Relaxed structures from a DFT study of an O vacancy near the interface of amorphous SiO2 on amorphous InGaZnO4 (model 2)

They can include metastable forms and reference structures, such as a clean host or a free molecule. Learned potentials proposed many of the starting structures, and made any amorphous part.

A periodic cell (Ga20In20O149Si35Zn20, charge +1, net moment 1 μB), relaxed in r2SCAN:
244
Lattice="11 0 0 0 11 0 0 0 26.7144" pbc="T T T"
In 8.304 5.853 0.124
O 3.362 9.044 0.102
O 7.032 1.424 0.192
In 0.065 8.977 0.18
Zn 9.025 1.155 0.262
O 7.243 3.98 0.488
Zn 10.581 3.626 0.669
O 6.608 6.972 0.773
O 6.735 9.579 1.049
O 9.752 10.508 0.952
Ga 2.533 10.576 1.095
Zn 2.623 7.526 1.245
O 9.721 7.752 1.291
Zn 6.066 0.416 1.525
O 3.927 6.236 1.721
O 9.477 2.4 1.807
Zn 2.24 2.6 1.765
O 1.445 9.191 1.813
O 4.216 10.996 1.812
O 0.917 4.116 2.032
O 1.573 0.868 2.139
O 9.007 5.311 2.086
In 8.493 9.19 2.298
Zn 10.661 6.485 2.406
Zn 10.518 0.735 2.47
In 7.835 3.424 2.598
In 5.665 6.669 2.662
O 3.511 3.348 2.915
O 1.453 6.843 2.92
O 6.509 1.854 3.184
In 2.81 5.255 3.241
O 7.447 7.617 3.484
Ga 4.484 10.214 3.489
O 8.894 10.814 3.523
O 6.692 5.029 3.655
Ga 1.584 8.57 3.666
O 3.484 8.707 3.73
O 6.301 10.18 3.771
In 0.025 3.62 3.862
Ga 8.44 5.95 3.875
Zn 4.739 2.369 3.994
O 0.119 1.631 4.25
Zn 1.867 0.821 4.289
O 9.069 4.051 4.403
O 10.042 6.69 4.422
O 3.805 0.612 4.491
Ga 7.292 0.644 4.463
O 4.402 6.245 4.46
O 0.864 10.005 4.62
O 1.535 4.637 5.092
Zn 6.846 8.663 5.144
Zn 10.037 0.089 5.16
Ga 5.688 5.121 5.367
Ga 3.675 7.708 5.497
O 8.584 1.357 5.621
O 4.535 3.604 5.573
O 1.749 7.771 5.556
O 4.994 9.009 5.98
In 0.213 6.33 6.148
O 6.624 6.723 6.148
O 8.28 9.57 6.105
O 6.143 0.963 6.206
Ga 2.743 3.594 6.151
O 2.324 1.778 6.289
In 8.995 3.248 6.429
O 6.992 4.215 6.447
In 4.257 0.08 6.515
Ga 1.043 9.477 6.478
O 10.938 10.97 6.943
O 9.51 5.306 7.143
O 3.953 6.661 7.057
Zn 7.84 0.382 7.289
Zn 6.117 2.664 7.294
O 2.651 9.874 7.263
Ga 0.859 1.475 7.435
O 10.858 3.013 7.416
Ga 7.692 5.786 7.365
Zn 5.537 7.747 7.515
O 10.836 8.309 7.462
Ga 9.018 8.826 7.587
O 2.791 4.092 7.909
O 8.03 2.25 8.132
O 1.05 6.09 8.207
Ga 2.951 5.926 8.383
O 8.166 7.404 8.4
O 4.395 0.615 8.581
Zn 10.976 4.502 8.659
O 8.365 10.129 8.791
Zn 3.318 2.494 8.9
O 5.385 3.045 9.031
O 1.634 1.434 9.111
O 7.178 5.226 9.121
O 5.395 8.736 9.082
Ga 0.657 7.807 9.244
In 3.507 9.709 9.171
O 2.571 7.737 9.567
Ga 8.6 2.704 9.801
O 4.146 5.73 9.83
Ga 8.71 6.167 9.844
Ga 5.629 4.625 9.953
O 0.542 9.574 10.046
Zn 9.872 10.556 9.974
O 9.933 1.494 10.229
O 9.502 4.379 10.153
O 10.325 7.069 10.267
In 7.049 8.934 10.29
In 5.249 1.295 10.437
Ga 0.673 1.994 10.553
O 3.684 2.627 10.887
O 1.052 3.802 10.879
O 7.344 2.171 11.081
Ga 3.7 7.097 11.117
O 3.521 10.618 11.061
O 7.893 7.114 11.225
O 6.143 10.608 11.347
O 8.787 9.729 11.51
Ga 2.75 3.921 11.685
O 5.838 4.748 11.809
In 1.596 10.129 11.767
Zn 10.599 4.689 11.903
O 5.312 7.843 11.872
O 0.921 1.102 12.133
O 2.96 5.717 12.236
In 7.771 0.439 12.344
In 9.671 7.943 12.267
O 2.735 8.298 12.295
Zn 6.858 3.362 12.649
In 4.468 9.661 12.717
In 6.691 6.418 12.799
O 10.784 6.293 12.888
Zn 1.46 7.089 13.151
O 0.333 9.053 13.367
O 6.306 1.742 13.478
O 2.628 3.47 13.484
O 8.047 4.683 13.528
O 10.322 3.374 13.565
O 2.456 10.526 13.834
O 8.96 0.663 13.929
In 1.011 2.109 13.917
O 8.178 7.576 13.895
In 3.514 5.179 14.224
O 5.555 10.411 14.281
Si 9.159 4.012 14.515
O 5.301 6.333 14.492
Si 1.166 9.88 14.525
Si 5.678 0.945 14.744
O 0.194 0.092 15.052
O 4.253 1.636 15.128
O 2.206 6.562 15.105
Si 9.557 10.963 15.207
Si 8.225 8.093 15.42
O 8.313 3.008 15.481
O 9.062 9.457 15.46
O 9.895 4.956 15.637
O 1.731 2.477 15.778
Si 5.341 7.308 15.814
O 4.049 8.286 15.846
O 1.47 8.974 15.837
O 6.68 8.166 15.94
Si 3.288 2.501 16.047
O 6.616 1.11 16.085
O 3.957 4.089 16.133
Si 2.518 7.793 16.106
Si 7.994 1.827 16.529
O 8.961 7.18 16.542
O 9.218 0.773 16.57
Si 9.488 5.735 16.967
O 5.142 6.288 17.07
Si 4.702 4.79 17.442
O 3.451 2.068 17.599
O 2.391 7.443 17.707
O 5.983 3.961 17.885
O 8.408 5.013 17.939
O 10.796 5.921 17.968
O 7.965 2.402 18.055
O 1.055 0.839 18.248
Si 7.457 3.847 18.531
Si 2.321 1.807 18.685
O 3.684 4.835 18.69
O 10.648 9.584 18.854
Si 2.5 7.898 19.225
Si 0.156 0.076 19.327
O 1.578 3.123 19.253
Si 10.822 6.221 19.526
O 2.931 9.413 19.461
O 3.211 1.07 19.838
O 0.914 7.596 19.875
O 9.618 7.223 20.015
O 9.847 0.712 20.051
O 7.41 3.982 20.149
Si 10.484 8.6 20.123
Si 3.785 5.391 20.206
O 3.381 6.956 20.154
O 0.216 5.005 20.463
Si 2.765 10.676 20.489
O 1.153 10.8 20.625
Si 1.353 3.832 20.676
O 5.263 5.337 20.782
O 2.725 4.572 21.112
Si 6.537 4.562 21.388
O 10.172 9.447 21.448
Si 9.545 0.018 21.498
O 0.891 2.732 21.733
O 7.984 10.57 21.673
O 3.537 10.435 21.846
O 7.382 5.687 22.193
O 5.986 3.348 22.297
O 10.047 1.04 22.633
O 5.822 9.552 22.727
Si 7.391 9.686 22.885
Si 0.122 2.21 23.066
Si 4.561 10.545 23.081
O 5.173 1.027 23.266
O 8.121 8.127 23.296
O 9.669 6.018 23.498
Si 8.079 6.318 23.501
Si 5.435 2.598 23.617
O 10.443 3.524 23.713
O 1.182 1.513 24.062
O 4.021 3.192 24.178
O 8.053 10.308 24.239
O 1.091 5.581 24.303
Si 10.573 5.001 24.408
O 3.795 9.963 24.357
O 3.184 7.358 24.741
Si 8.853 8.965 24.737
O 6.57 2.81 24.754
O 7.436 5.955 24.881
O 10.402 8.957 24.891
Si 2.13 6.26 25.377
Si 3.917 8.686 25.367
O 5.53 8.466 25.51
Si 1.138 1.397 25.698
Si 3.553 3.468 25.719
O 3.027 4.976 25.89
O 10.054 4.926 25.953
O 8.087 8.315 25.964
O 10.723 1.981 26.199
O 2.339 2.462 26.239
O 1.506 10.924 26.232
Si 6.431 2.853 26.384
O 1.31 7.019 26.543
O 4.818 3.049 26.658
Si 6.612 8.381 26.694

A periodic cell (Ga20In20O149Si35Zn20, charge +2), relaxed in HSE06:
244
Lattice="11 0 0 0 11 0 0 0 26.7144" pbc="T T T"
In 8.213 5.734 0.045
O 3.385 9.069 0.085
Zn 9.016 1.156 0.225
O 7.003 1.379 0.18
In 0.074 9.008 0.195
O 7.202 3.916 0.491
Zn 10.557 3.629 0.661
O 6.614 6.919 0.76
O 9.759 10.539 0.949
O 6.771 9.513 1.042
Ga 2.541 10.601 1.085
Zn 2.654 7.552 1.226
Zn 6.039 0.317 1.438
O 9.803 7.847 1.394
Zn 2.219 2.653 1.737
O 3.957 6.271 1.744
O 9.444 2.402 1.773
O 1.477 9.216 1.805
O 4.215 10.994 1.831
O 0.866 4.152 2.04
O 8.978 5.331 2.025
O 1.593 0.904 2.128
In 8.524 9.214 2.302
Zn 10.523 0.772 2.439
Zn 10.704 6.461 2.354
In 7.843 3.423 2.601
In 5.698 6.671 2.658
O 1.485 6.864 2.919
O 3.446 3.379 2.955
O 6.513 1.913 3.231
In 2.84 5.305 3.255
O 7.455 7.63 3.478
Ga 4.484 10.244 3.515
O 8.887 10.831 3.522
O 6.716 5.051 3.651
Ga 1.596 8.593 3.651
Ga 8.463 5.964 3.813
O 3.485 8.74 3.755
O 6.299 10.209 3.762
In 0.049 3.647 3.881
Zn 4.729 2.403 3.988
O 0.121 1.663 4.219
Zn 1.87 0.843 4.273
Ga 7.293 0.669 4.448
O 9.09 4.049 4.365
O 10.072 6.641 4.39
O 3.81 0.635 4.516
O 4.423 6.281 4.457
O 0.875 10.021 4.608
Zn 10.045 0.126 5.142
O 1.528 4.671 5.091
Zn 6.851 8.685 5.136
Ga 5.704 5.146 5.356
Ga 3.675 7.74 5.494
O 8.576 1.371 5.614
O 4.529 3.66 5.557
O 1.741 7.795 5.551
O 5.003 9.033 5.976
Ga 2.748 3.637 6.147
In 0.213 6.373 6.133
O 8.281 9.58 6.107
O 6.141 0.978 6.224
O 6.61 6.727 6.153
O 2.31 1.836 6.271
In 8.978 3.259 6.398
O 7.005 4.226 6.43
In 4.275 0.09 6.529
Ga 1.055 9.51 6.467
O 10.962 0.006 6.914
O 9.51 5.326 7.085
O 3.925 6.71 7.054
Zn 7.844 0.392 7.282
Zn 6.139 2.683 7.305
Ga 7.699 5.799 7.347
O 2.664 9.894 7.261
Ga 0.855 1.521 7.414
O 10.835 3.042 7.365
Zn 5.526 7.758 7.511
O 10.838 8.348 7.45
Ga 9.015 8.841 7.587
O 2.796 4.14 7.897
O 8.037 2.271 8.125
O 1.024 6.114 8.177
Ga 2.929 5.972 8.38
O 8.179 7.403 8.366
O 4.383 0.627 8.588
Zn 10.91 4.542 8.6
O 8.356 10.129 8.789
Zn 3.299 2.544 8.907
O 5.377 3.07 9.027
O 1.614 1.5 9.091
O 7.16 5.257 9.094
O 5.396 8.759 9.072
Ga 0.631 7.834 9.239
In 3.511 9.713 9.169
O 2.54 7.75 9.552
Ga 8.595 2.709 9.801
O 4.136 5.768 9.818
Ga 8.678 6.196 9.838
Ga 5.616 4.659 9.937
Zn 9.835 10.573 10.003
O 9.484 4.399 10.12
O 0.506 9.588 10.058
O 9.935 1.512 10.214
O 10.288 7.1 10.244
In 7.019 8.968 10.298
In 5.242 1.329 10.417
Ga 0.668 2.003 10.56
O 3.694 2.652 10.886
O 1.043 3.795 10.919
O 3.478 10.594 11.049
O 7.338 2.17 11.073
Ga 3.673 7.093 11.132
O 7.852 7.144 11.206
O 6.103 10.643 11.313
O 8.729 9.74 11.514
Ga 2.736 3.91 11.715
O 5.865 4.774 11.776
In 1.565 10.125 11.767
Zn 10.58 4.688 11.906
O 5.276 7.864 11.876
O 0.923 1.107 12.134
O 2.97 5.701 12.248
In 9.629 7.956 12.26
O 2.696 8.287 12.278
In 7.698 0.437 12.367
Zn 6.854 3.379 12.641
In 4.41 9.662 12.714
O 10.75 6.317 12.844
In 6.657 6.439 12.79
Zn 1.424 7.097 13.168
O 0.303 9.052 13.348
O 6.271 1.764 13.466
O 2.61 3.473 13.506
O 8.036 4.68 13.536
O 10.303 3.374 13.562
O 2.426 10.499 13.818
O 8.913 0.621 13.92
In 0.983 2.119 13.917
O 8.141 7.577 13.875
O 5.526 10.435 14.227
In 3.475 5.181 14.25
Si 9.141 4.003 14.52
O 5.266 6.324 14.477
Si 1.131 9.874 14.512
Si 5.646 0.957 14.727
O 0.156 0.084 15.026
O 4.225 1.641 15.118
O 2.174 6.572 15.092
Si 9.523 10.935 15.198
Si 8.191 8.076 15.408
O 9.05 9.424 15.449
O 8.307 2.983 15.471
O 9.882 4.94 15.639
O 1.709 2.456 15.769
Si 5.31 7.301 15.799
O 4.02 8.28 15.821
O 1.44 8.971 15.819
O 6.644 8.164 15.91
Si 3.26 2.494 16.047
O 6.588 1.103 16.058
O 3.917 4.087 16.135
Si 2.493 7.799 16.098
Si 7.967 1.806 16.515
O 8.899 7.141 16.521
O 9.177 0.741 16.556
Si 9.466 5.72 16.965
O 5.106 6.284 17.05
Si 4.687 4.785 17.435
O 3.434 2.058 17.592
O 2.374 7.446 17.692
O 5.984 3.963 17.831
O 8.413 4.979 17.944
O 7.932 2.376 18.039
O 10.771 5.944 17.955
O 1.052 0.841 18.262
Si 7.438 3.825 18.512
Si 2.321 1.799 18.693
O 3.701 4.825 18.702
O 10.644 9.59 18.864
Si 2.494 7.896 19.21
Si 0.162 0.073 19.341
O 1.592 3.117 19.261
O 2.929 9.409 19.438
Si 10.812 6.231 19.514
O 3.221 1.057 19.831
O 0.911 7.595 19.86
O 9.62 7.234 20.02
O 9.858 0.711 20.068
O 7.363 3.957 20.125
O 3.381 6.959 20.133
Si 10.491 8.604 20.128
Si 3.78 5.397 20.21
O 0.207 5.005 20.433
Si 2.776 10.662 20.475
O 1.167 10.79 20.626
Si 1.346 3.844 20.669
O 5.245 5.344 20.812
O 2.707 4.595 21.111
Si 6.527 4.555 21.374
Si 9.564 0.015 21.51
O 10.191 9.449 21.456
O 0.879 2.754 21.733
O 8.009 10.565 21.703
O 3.556 10.402 21.824
O 7.407 5.676 22.146
O 5.996 3.351 22.303
O 10.058 1.043 22.643
O 5.846 9.544 22.725
Si 7.409 9.672 22.898
Si 0.123 2.222 23.061
Si 4.576 10.53 23.055
O 5.164 1.02 23.235
O 8.135 8.105 23.298
O 9.663 6.017 23.503
Si 8.074 6.3 23.465
Si 5.426 2.583 23.598
O 10.443 3.528 23.721
O 1.185 1.532 24.06
O 4.016 3.179 24.164
O 1.081 5.588 24.324
O 3.827 9.955 24.342
O 8.061 10.259 24.271
Si 10.568 5.004 24.407
O 3.188 7.365 24.741
Si 8.868 8.914 24.739
O 6.548 2.769 24.753
O 7.395 5.91 24.82
O 10.411 8.94 24.922
Si 2.137 6.268 25.375
Si 3.936 8.686 25.355
O 5.545 8.441 25.517
Si 1.136 1.414 25.688
Si 3.546 3.471 25.694
O 10.027 4.929 25.945
O 3.046 4.984 25.87
O 8.117 8.228 25.962
O 10.723 1.989 26.194
O 2.318 2.496 26.236
O 1.517 10.951 26.23
Si 6.392 2.8 26.374
O 4.789 3.02 26.647
O 1.333 7.018 26.553
Si 6.64 8.324 26.679

A periodic cell (Ga20In20O149Si35Zn20, charge +1, net moment 1 μB), relaxed in HSE06:
244
Lattice="11 0 0 0 11 0 0 0 26.7144" pbc="T T T"
In 10.95 9.034 0.036
In 8.379 5.829 0.123
O 3.354 9.019 0.085
O 7.069 1.404 0.221
Zn 9.072 1.157 0.261
O 7.267 3.962 0.57
Zn 10.65 3.595 0.683
O 6.713 6.975 0.767
O 9.755 10.522 1
O 6.71 9.528 1.076
Ga 2.499 10.519 1.084
Zn 2.589 7.501 1.201
O 9.712 7.767 1.224
Zn 6.021 0.339 1.424
O 3.955 6.263 1.718
O 9.511 2.404 1.825
Zn 2.294 2.553 1.78
O 1.377 9.149 1.755
O 4.191 10.976 1.805
O 0.977 4.076 2.065
O 9.06 5.325 2.102
O 1.599 0.832 2.151
In 8.496 9.193 2.262
Zn 10.684 6.537 2.351
Zn 10.544 0.723 2.476
In 7.885 3.42 2.628
In 5.717 6.651 2.608
O 3.54 3.355 2.925
O 1.47 6.831 2.918
O 6.544 1.902 3.239
In 2.841 5.258 3.21
O 7.465 7.627 3.47
Ga 4.479 10.236 3.493
O 8.886 10.78 3.538
O 6.74 5.052 3.65
Ga 1.585 8.578 3.624
O 3.468 8.738 3.728
Ga 8.479 5.97 3.849
O 6.287 10.2 3.778
In 0.056 3.612 3.86
Zn 4.768 2.384 4.019
O 0.132 1.634 4.244
Zn 1.876 0.813 4.31
Ga 7.308 0.644 4.448
O 9.122 4.056 4.402
O 4.428 6.266 4.425
O 10.063 6.712 4.415
O 3.819 0.621 4.518
O 0.875 9.996 4.604
O 1.538 4.649 5.075
Zn 6.857 8.678 5.125
Zn 10.039 0.093 5.157
Ga 5.709 5.145 5.343
Ga 3.678 7.714 5.467
O 1.75 7.779 5.543
O 8.582 1.359 5.619
O 4.541 3.654 5.568
O 4.996 9.01 5.962
Ga 2.753 3.632 6.147
In 0.22 6.362 6.133
O 6.619 6.72 6.138
O 8.274 9.579 6.119
O 6.144 0.973 6.227
O 2.319 1.828 6.277
In 8.993 3.244 6.415
O 7.016 4.219 6.417
In 4.29 0.065 6.531
Ga 1.068 9.489 6.464
O 10.979 10.99 6.912
O 3.933 6.688 7.038
O 9.523 5.313 7.087
Zn 7.839 0.386 7.293
Zn 6.14 2.686 7.297
Ga 7.711 5.792 7.334
O 2.67 9.888 7.267
Ga 0.864 1.506 7.422
O 10.846 3.029 7.387
Zn 5.527 7.748 7.5
O 10.844 8.341 7.45
Ga 9.021 8.838 7.593
O 2.801 4.136 7.897
O 8.034 2.264 8.134
O 1.032 6.106 8.175
O 8.188 7.39 8.348
Ga 2.936 5.971 8.379
O 4.395 0.621 8.59
Zn 10.923 4.534 8.621
O 8.355 10.121 8.796
Zn 3.305 2.537 8.902
O 5.382 3.073 9.021
O 1.627 1.484 9.096
O 7.163 5.254 9.077
O 5.404 8.757 9.058
Ga 0.632 7.832 9.241
In 3.521 9.711 9.179
O 2.541 7.749 9.55
Ga 8.594 2.7 9.816
O 4.143 5.772 9.82
Ga 8.678 6.191 9.829
Ga 5.625 4.661 9.931
Zn 9.812 10.575 10.034
O 9.479 4.394 10.128
O 0.484 9.581 10.066
O 9.948 1.513 10.196
O 10.288 7.091 10.234
In 7.002 8.968 10.318
In 5.255 1.346 10.419
Ga 0.676 2.002 10.559
O 3.695 2.655 10.877
O 1.045 3.8 10.908
O 7.341 2.161 11.092
O 3.469 10.58 11.057
Ga 3.675 7.086 11.15
O 7.851 7.145 11.191
O 6.083 10.65 11.312
O 8.704 9.743 11.534
Ga 2.739 3.91 11.715
O 5.903 4.77 11.758
In 1.555 10.123 11.762
Zn 10.581 4.684 11.923
O 5.279 7.878 11.88
O 0.921 1.111 12.134
O 2.99 5.689 12.265
In 9.636 7.959 12.253
O 2.692 8.277 12.285
In 7.636 0.42 12.427
Zn 6.9 3.397 12.66
O 10.766 6.327 12.832
In 6.67 6.435 12.786
In 4.382 9.659 12.751
Zn 1.438 7.087 13.208
O 0.302 9.063 13.332
O 6.226 1.822 13.49
O 2.615 3.45 13.494
O 8.074 4.711 13.538
O 10.334 3.423 13.598
O 2.432 10.5 13.808
O 8.936 0.67 13.896
In 0.981 2.12 13.924
O 8.155 7.585 13.851
O 5.569 10.479 14.196
In 3.468 5.139 14.287
O 5.287 6.261 14.447
Si 1.133 9.874 14.504
Si 9.172 4.061 14.56
Si 5.634 0.99 14.754
O 0.159 0.087 15.012
O 2.183 6.556 15.11
O 4.2 1.598 15.208
Si 9.521 10.965 15.182
Si 8.186 8.092 15.384
O 9.018 9.46 15.4
O 8.32 3.019 15.469
O 9.89 4.994 15.692
Si 5.312 7.28 15.741
O 4.043 8.28 15.655
O 1.689 2.463 15.774
O 6.628 8.167 15.847
O 1.451 8.958 15.79
O 6.605 1.137 16.06
Si 3.226 2.465 16.128
Si 2.537 7.814 16.084
O 3.906 4.048 16.176
O 9.184 0.771 16.535
Si 7.984 1.847 16.519
O 8.873 7.184 16.515
Si 9.481 5.794 17.03
O 5.084 6.282 16.997
Si 4.692 4.79 17.448
O 3.315 2.026 17.672
O 2.569 7.56 17.669
O 6.001 3.981 17.826
O 8.392 5.024 17.947
O 7.949 2.409 18.038
O 10.724 6.11 18.02
O 0.941 0.799 18.341
Si 7.454 3.857 18.524
O 3.737 4.823 18.726
Si 2.161 1.816 18.761
O 10.287 9.665 18.917
Si 2.58 7.895 19.243
O 1.479 3.18 19.273
Si 10.992 0.043 19.405
Si 10.886 6.472 19.594
O 2.943 9.439 19.561
O 1.152 7.444 19.818
O 3.007 1.096 19.946
O 9.814 0.988 20.036
O 3.685 7.046 20.049
Si 9.23 8.913 19.952
O 7.367 3.952 20.138
O 9.624 7.345 20.139
Si 3.818 5.452 20.22
O 0.083 5.093 20.43
Si 2.572 10.67 20.533
Si 1.252 3.992 20.652
O 0.966 10.677 20.687
O 5.224 5.223 20.927
O 2.621 4.768 21.053
Si 6.559 4.498 21.428
O 9.344 9.796 21.359
Si 9.274 0.434 21.458
O 7.675 0.697 21.753
O 0.913 2.901 21.789
O 3.336 10.617 21.953
O 6.046 3.21 22.305
O 7.418 5.515 22.309
O 5.825 9.716 22.436
O 10.082 1.15 22.641
Si 6.933 10.828 22.866
Si 4.475 10.419 23.008
Si 0.192 2.249 23.072
O 8.213 7.875 23.348
O 5.548 0.836 23.378
O 9.74 5.857 23.526
Si 8.166 6.248 23.559
Si 5.578 2.557 23.667
O 10.491 3.43 23.893
O 7.92 10.37 24.024
O 1.249 1.498 24.054
O 4.1 2.926 24.198
O 1.164 5.474 24.308
O 3.846 9.874 24.342
Si 10.637 4.932 24.467
Si 8.708 8.954 24.456
O 3.222 7.29 24.732
O 6.673 2.809 24.812
O 10.249 9.152 24.799
O 7.541 5.826 24.957
Si 2.19 6.168 25.353
Si 3.931 8.605 25.379
O 5.52 8.391 25.54
Si 1.171 1.357 25.673
Si 3.61 3.361 25.709
O 3.139 4.885 25.808
O 8.062 8.497 25.872
O 10.161 4.918 26.035
O 10.788 1.937 26.246
O 1.507 10.877 26.21
O 2.394 2.388 26.258
Si 6.486 2.846 26.442
O 1.359 6.915 26.51
O 4.87 2.995 26.671
Si 6.666 8.37 26.655

A periodic cell (Ga20In20O149Si35Zn20), relaxed in HSE06:
244
Lattice="11 0 0 0 11 0 0 0 26.7144" pbc="T T T"
In 8.338 5.643 0.04
O 6.971 1.357 0.115
In 0.041 9.02 0.098
O 3.574 9.099 0.051
Zn 9.027 1.123 0.205
O 7.25 3.846 0.503
Zn 10.709 3.503 0.623
O 6.749 6.835 0.751
Zn 5.897 0.058 0.93
O 6.849 9.404 0.923
O 9.779 10.54 0.99
Ga 2.579 10.547 1.081
Zn 2.75 7.603 1.202
O 9.841 7.864 1.392
O 9.503 2.38 1.744
Zn 2.339 2.593 1.726
O 4.014 6.284 1.713
O 4.257 0.01 1.8
O 1.532 9.175 1.788
O 0.976 4.086 2.034
O 1.657 0.865 2.139
O 9.055 5.315 2.054
Zn 10.754 6.494 2.332
In 8.55 9.226 2.284
Zn 10.575 0.755 2.424
In 7.911 3.417 2.592
In 5.77 6.666 2.612
O 1.528 6.839 2.94
O 3.526 3.368 2.96
In 2.887 5.289 3.202
O 6.609 2.025 3.394
O 7.497 7.642 3.465
Ga 4.569 10.276 3.49
O 8.937 10.826 3.537
O 6.774 5.072 3.65
Ga 1.658 8.589 3.625
O 3.55 8.77 3.739
Ga 8.515 5.974 3.802
O 6.363 10.197 3.785
In 0.103 3.633 3.853
Zn 4.808 2.418 4.018
Zn 1.92 0.819 4.247
O 0.173 1.65 4.217
Ga 7.366 0.671 4.423
O 9.16 4.043 4.376
O 4.459 6.279 4.429
O 10.103 6.67 4.404
O 3.862 0.641 4.507
O 0.93 10.008 4.597
Zn 10.093 0.121 5.139
O 1.559 4.663 5.092
Zn 6.887 8.687 5.129
Ga 5.747 5.154 5.333
Ga 3.724 7.733 5.471
O 1.793 7.793 5.549
O 4.569 3.676 5.587
O 8.618 1.345 5.651
O 5.033 9.027 5.988
Ga 2.781 3.643 6.146
In 0.258 6.359 6.117
O 6.635 6.731 6.144
O 8.31 9.575 6.111
O 6.161 0.977 6.267
O 2.361 1.836 6.287
In 9.01 3.247 6.393
O 7.048 4.23 6.413
In 4.303 0.086 6.531
Ga 1.101 9.496 6.453
O 0.009 10.992 6.901
O 3.951 6.705 7.049
O 9.546 5.316 7.09
Zn 7.847 0.39 7.289
Zn 6.155 2.701 7.288
Ga 7.735 5.8 7.325
O 2.694 9.903 7.271
Ga 0.886 1.513 7.403
O 10.861 3.03 7.377
O 10.87 8.346 7.442
Zn 5.553 7.754 7.509
Ga 9.048 8.846 7.584
O 2.814 4.142 7.9
O 8.042 2.284 8.139
O 1.04 6.109 8.175
O 8.211 7.4 8.34
Ga 2.945 5.977 8.374
O 4.396 0.633 8.608
Zn 10.91 4.543 8.604
O 8.36 10.123 8.791
Zn 3.311 2.528 8.883
O 5.395 3.088 9.019
O 1.626 1.482 9.089
O 7.159 5.28 9.069
O 5.408 8.754 9.073
Ga 0.631 7.836 9.231
In 3.533 9.719 9.182
O 2.538 7.76 9.552
Ga 8.58 2.715 9.82
O 4.138 5.778 9.824
Ga 8.673 6.21 9.827
Ga 5.628 4.677 9.924
O 0.466 9.589 10.047
Zn 9.801 10.591 10.04
O 9.465 4.409 10.132
O 9.933 1.525 10.194
O 10.288 7.101 10.238
In 7.013 9 10.305
In 5.269 1.375 10.416
Ga 0.664 2.001 10.538
O 3.684 2.655 10.858
O 1.018 3.796 10.908
O 7.336 2.181 11.115
O 3.447 10.565 11.068
Ga 3.651 7.085 11.15
O 7.83 7.164 11.18
O 6.07 10.666 11.305
O 8.686 9.765 11.538
Ga 2.719 3.902 11.691
In 1.53 10.111 11.747
O 5.905 4.771 11.751
Zn 10.548 4.688 11.918
O 5.24 7.879 11.902
O 0.892 1.102 12.115
O 2.959 5.675 12.253
In 9.607 7.97 12.252
O 2.649 8.26 12.283
In 7.595 0.431 12.447
Zn 6.895 3.414 12.695
O 10.715 6.326 12.839
In 6.638 6.446 12.776
In 4.34 9.651 12.766
Zn 1.409 7.047 13.175
O 0.255 9.073 13.297
O 6.155 1.85 13.501
O 2.592 3.413 13.462
O 10.315 3.489 13.637
O 8.046 4.751 13.574
O 8.102 7.606 13.832
O 2.4 10.474 13.805
O 8.938 0.718 13.869
In 0.92 2.126 13.886
O 5.535 10.497 14.189
In 3.43 5.089 14.277
O 5.238 6.219 14.431
Si 1.09 9.853 14.484
Si 9.149 4.115 14.606
Si 5.576 1.004 14.766
O 0.125 0.062 15.005
O 2.12 6.501 15.061
Si 9.487 10.982 15.159
O 4.137 1.565 15.267
Si 8.106 8.12 15.362
O 8.919 9.498 15.351
O 8.29 3.03 15.454
O 3.971 8.221 15.642
O 1.596 2.45 15.733
Si 5.251 7.233 15.727
O 9.823 5.031 15.789
O 6.543 8.159 15.809
O 1.385 8.905 15.751
O 6.577 1.145 16.047
Si 2.461 7.751 16.047
Si 3.115 2.424 16.153
O 3.799 4.009 16.18
O 9.157 0.782 16.512
Si 7.959 1.855 16.501
O 8.796 7.239 16.503
O 5.054 6.221 16.976
Si 9.333 5.854 17.101
Si 4.608 4.743 17.439
O 2.456 7.449 17.616
O 3.108 1.977 17.69
O 5.876 3.863 17.806
O 8.165 5.07 17.893
O 7.937 2.419 18.014
O 10.438 6.225 18.22
O 0.714 0.792 18.47
Si 7.341 3.829 18.494
O 3.649 4.826 18.705
Si 1.98 1.791 18.823
Si 2.505 7.918 19.163
O 1.37 3.207 19.306
O 2.954 9.459 19.332
O 9.781 9.844 19.401
Si 10.86 0.057 19.654
Si 10.771 6.612 19.765
O 1.058 7.582 19.775
O 2.88 1.084 19.974
O 3.582 7.069 19.999
O 7.276 3.892 20.096
Si 3.767 5.488 20.184
O 10.021 1.191 20.467
O 0.085 5.202 20.526
O 9.621 7.497 20.527
Si 2.596 10.574 20.465
O 1.007 10.463 20.647
Si 1.217 4.043 20.685
O 5.215 5.314 20.813
Si 9.216 9.067 20.777
O 2.611 4.79 21.055
Si 6.463 4.473 21.368
O 0.955 2.938 21.83
O 3.368 10.364 21.836
O 7.839 0.509 21.903
Si 9.454 0.643 21.886
O 9.924 10.044 21.96
O 5.873 3.261 22.241
O 7.392 5.465 22.208
O 5.841 9.747 22.166
Si 7.448 9.918 22.181
Si 4.583 10.495 22.868
O 10.024 1.608 23.038
O 5.016 1.006 23.226
Si 0.47 2.324 23.229
O 9.652 4.98 23.419
O 8.824 7.38 23.376
Si 8.278 5.851 23.499
Si 5.344 2.539 23.562
O 7.911 9.707 23.747
O 1.391 1.243 24.028
O 3.963 3.203 24.148
O 4.066 9.828 24.233
O 0.528 3.52 24.293
O 0.959 6.034 24.294
Si 8.918 8.62 24.42
Si 10.803 4.925 24.525
O 6.475 2.731 24.718
O 3.27 7.338 24.763
O 7.531 5.579 24.871
O 10.359 9.095 24.88
Si 4.079 8.638 25.311
Si 2.119 6.369 25.371
O 5.643 8.252 25.47
Si 1.218 1.279 25.655
Si 3.492 3.476 25.668
O 2.842 4.943 25.827
O 8.217 8.102 25.818
O 10.233 4.932 26.061
O 10.798 1.832 26.191
O 1.562 10.824 26.25
O 2.384 2.374 26.255
Si 6.373 2.814 26.337
O 4.78 3.127 26.627
O 1.394 7.124 26.596
Si 6.793 8.18 26.565
